Relaxed surfaces of TlTaF8 (P-1)

Miller indices refer to the conventional cell with roughly a = 5.3 Å, b = 10.9 Å, c = 11.2 Å, alpha = 79.7°, beta = 88.7°, gamma = 84.6°. A slab's termination, or an adsorbate's site, needn't be the most stable one. Unless it was free, the lattice is the bulk crystal's, which may come from another functional.

A (010) slab (32 F, 4 Ta and 4 Tl atoms), relaxed in r2SCAN+rVV10 with the first 16 atoms held:
40
Lattice="5.283 0 0 -0.261 11.2468 0 0 0 25.2314" pbc="T T F"
F 2.253 6.362 10.733
F 3.581 4.141 11.477
F 0.855 8.992 11.547
F 0.032 1.121 11.713
Tl 4.441 10.324 11.651
F 3.588 8.437 12.158
Tl 1.906 1.765 12.616
F 0.974 3.67 12.602
Tl 1.776 7.389 12.616
F 2.578 11.108 12.63
F -0.036 6.341 13.073
F 3.781 2.41 13.519
Tl 4.394 4.453 13.58
F 2.697 5.786 13.684
F -0.029 10.637 13.755
F 1.299 8.415 14.499
F 1.759 10.282 7.495
F 1.358 1.688 8.003
F 2.852 5.906 8.116
F 3.94 0.831 8.171
Ta 2.279 0.314 8.794
F 4.188 3.605 8.857
Ta 3.256 4.98 9.658
F 0.46 10.845 9.736
F 1.648 4.024 9.757
F 3.037 10.238 9.927
F 4.756 6.022 10.113
F 2.544 1.441 10.428
F 1.269 2.089 14.804
F 4.079 8.755 15.118
F 0.515 4.539 15.304
F 3.092 3.933 15.495
F 1.904 10.754 15.474
Ta 0.295 9.797 15.574
Ta 1.534 3.217 16.437
F 4.647 11.172 16.375
F 5.156 2.699 17.06
F 0.7 8.871 17.115
F 2.455 1.843 17.229
F 1.792 4.495 17.736

A (-112) slab (96 F, 12 Ta and 12 Tl atoms), relaxed in r2SCAN+rVV10 with the first 46 atoms held:
120
Lattice="12.5499 0 0 -5.3848 13.8699 0 0 0 26.5583" pbc="T T F"
F -1.16 9.005 11.136
F 4.946 5.128 11.201
F 5.559 1.976 11.361
F 2.399 6.285 11.552
F 3.012 3.133 11.711
F 11.539 0.861 11.842
F 7.277 12.334 11.817
F 3.734 13.126 11.777
F 8.243 1.909 11.979
F 3.252 9.281 11.958
F 6.924 6.69 12.543
F 0.617 10.594 12.507
F -2.128 10.985 12.473
F 2.496 0.445 12.654
F 5.742 9.325 12.694
F 1.203 13.713 12.773
Ta 6.641 1.682 12.873
Tl 7.892 8.595 12.859
Ta -0.819 9.519 12.876
F 6.51 3.68 13.091
F 0.568 2.49 13.188
F 10.483 3.012 13.24
Tl 5.305 5.507 13.279
F 0.127 8.002 13.318
Tl -3.662 12.442 13.279
F -2.507 8.525 13.37
F 4.1 7.335 13.467
Ta 11.429 1.495 13.682
Tl 2.719 2.419 13.699
Ta 3.97 9.332 13.685
F 4.023 11.171 13.785
F 4.869 1.69 13.864
F 8.115 10.569 13.905
F 3.687 4.324 14.015
F 0.189 0.029 14.085
F 9.994 0.421 14.051
F 7.359 1.733 14.6
F 2.368 9.105 14.579
F -0.928 10.153 14.717
F -2.051 12.551 14.741
F 7.599 7.882 14.847
F 1.492 11.758 14.782
F 8.212 4.73 15.006
F 5.051 9.038 15.198
F -0.779 2.01 15.422
F 5.665 5.886 15.357
F 5.421 6.322 7.388
F 8.628 6.328 7.403
F -2.6 12.82 7.777
F 0.167 12.875 8.12
F 1.133 1.08 8.522
F 0.279 6.413 8.478
F 4.4 11.13 8.725
F -2.192 7.957 8.757
F 7.711 8.421 8.777
F 3.945 3.81 8.866
F 2.857 6.5 9.027
F 7.224 11.638 9.024
Ta 8.94 6.853 9.146
F 2.827 13.612 9.103
F 3.886 0.862 9.229
F -1.405 10.873 9.209
Ta -1.344 12.711 9.164
Tl 4.977 5.854 9.252
F 9.921 5.361 9.595
F 5.325 13.469 9.582
Tl 2.493 2.537 9.66
F 7.251 5.934 9.659
Tl 6.281 9.887 9.704
F 1.333 4.456 9.846
F 5.208 8.131 9.925
Ta 1.167 6.458 10.119
Ta 3.716 12.348 10.107
Tl -5.09 13.645 10.066
F 1.207 8.3 10.196
F 2.225 11.306 10.326
F -3.021 12.821 10.335
F -0.488 12.875 10.82
F 1.075 1.615 10.911
F 8.898 7.452 11.01
F 5.065 11.187 11.036
F 7.915 9.848 11.141
F -0.331 6.185 11.167
F 2.696 1.167 15.417
F -1.609 4.829 15.392
F 1.713 3.562 15.548
F 0.161 13.697 15.522
F -3.014 9.4 15.647
F 5.714 12.009 15.739
F -4.303 12.063 16.223
F 3 13.579 16.232
F 9.403 2.715 16.362
Ta 9.443 4.556 16.44
Tl -2.234 11.239 16.492
Ta 1.51 12.536 16.451
F 5.403 2.883 16.633
F 9.278 6.559 16.713
Tl 4.33 1.128 16.855
F 3.36 5.08 16.9
Tl 8.118 8.478 16.898
F 0.69 5.654 16.964
F -0.099 11.415 16.976
F 12.016 0.142 17.349
Tl 5.633 5.16 17.307
F 6.725 10.152 17.329
Ta 1.671 4.162 17.412
Ta 6.57 12.173 17.395
F 7.753 4.514 17.531
F 2.399 11.273 17.456
F -1.998 13.246 17.534
F 6.666 7.205 17.692
F 2.9 2.593 17.782
F 0.252 3.057 17.801
F 0.826 13.754 17.833
F -3.073 9.934 18.036
F 10.332 4.601 18.08
F 5.059 12.01 18.438
F 7.826 12.064 18.782
F 1.983 4.687 19.155
F 5.19 4.693 19.17

A (010) slab (64 F, 8 Ta and 8 Tl atoms), relaxed in r2SCAN+rVV10 with the first 50 atoms held:
80
Lattice="5.283 0 0 -0.261 11.2468 0 0 0 35.9117" pbc="T T F"
F 0.032 1.121 11.713
Tl 4.441 10.324 11.651
F 3.588 8.437 12.158
Tl 1.906 1.765 12.616
F 0.974 3.67 12.602
Tl 1.776 7.389 12.616
F 2.578 11.108 12.63
F -0.036 6.341 13.073
F 3.781 2.41 13.519
Tl 4.394 4.453 13.58
F 2.697 5.786 13.684
F -0.029 10.637 13.755
F 1.299 8.415 14.499
F 1.361 2.06 14.793
F 4.022 8.658 14.935
F 0.507 4.514 15.295
F 3.078 3.974 15.536
Ta 0.173 9.712 15.551
F 1.752 10.711 15.643
F 4.401 10.999 16.342
Ta 1.532 3.198 16.436
F 5.175 2.471 16.871
F 0.479 8.706 17.07
F 2.559 1.947 17.292
F 1.522 4.457 17.781
F 3.048 8.392 18.13
F 2.012 10.902 18.62
F 4.092 4.143 18.841
F 4.678 10.377 19.04
Ta 3.038 9.65 19.476
F 0.169 1.85 19.57
F 2.819 2.137 20.268
Ta 4.398 3.137 20.361
F 1.492 8.874 20.376
F 4.063 8.335 20.617
F 0.548 4.19 20.976
F 3.209 10.788 21.119
F 3.272 4.433 21.413
F 4.6 2.212 22.157
F 1.873 7.063 22.227
Tl 0.176 8.395 22.332
F 0.79 10.438 22.393
F 4.606 6.508 22.839
F 1.992 1.741 23.282
Tl 2.794 5.46 23.296
F 3.596 9.179 23.31
Tl 2.664 11.083 23.296
F 0.982 4.412 23.753
F 4.799 0.481 24.199
Tl 0.13 2.524 24.26
F 1.75 10.266 7.5
F 1.365 1.679 8.002
F 2.771 5.848 8.135
F 3.943 0.806 8.164
Ta 2.281 0.301 8.794
F 4.12 3.565 8.879
Ta 3.182 4.934 9.681
F 0.458 10.84 9.738
F 1.579 3.97 9.795
F 3.035 10.224 9.928
F 4.67 5.989 10.137
F 2.549 1.426 10.426
F 2.162 6.319 10.741
F 3.527 4.1 11.504
F 0.85 8.984 11.542
F 3.72 3.864 24.37
F 1.044 8.748 24.408
F 2.408 6.53 25.17
F 2.282 0.176 25.485
F -0.1 6.86 25.774
F 1.535 2.624 25.983
F 2.991 8.879 26.116
F 4.112 2.008 26.174
Ta 1.389 7.914 26.23
F 0.45 9.283 27.032
Ta 2.551 1.301 27.118
F 0.889 0.795 27.748
F 1.8 7.001 27.776
F 3.205 11.17 27.91
F 2.82 2.582 28.412
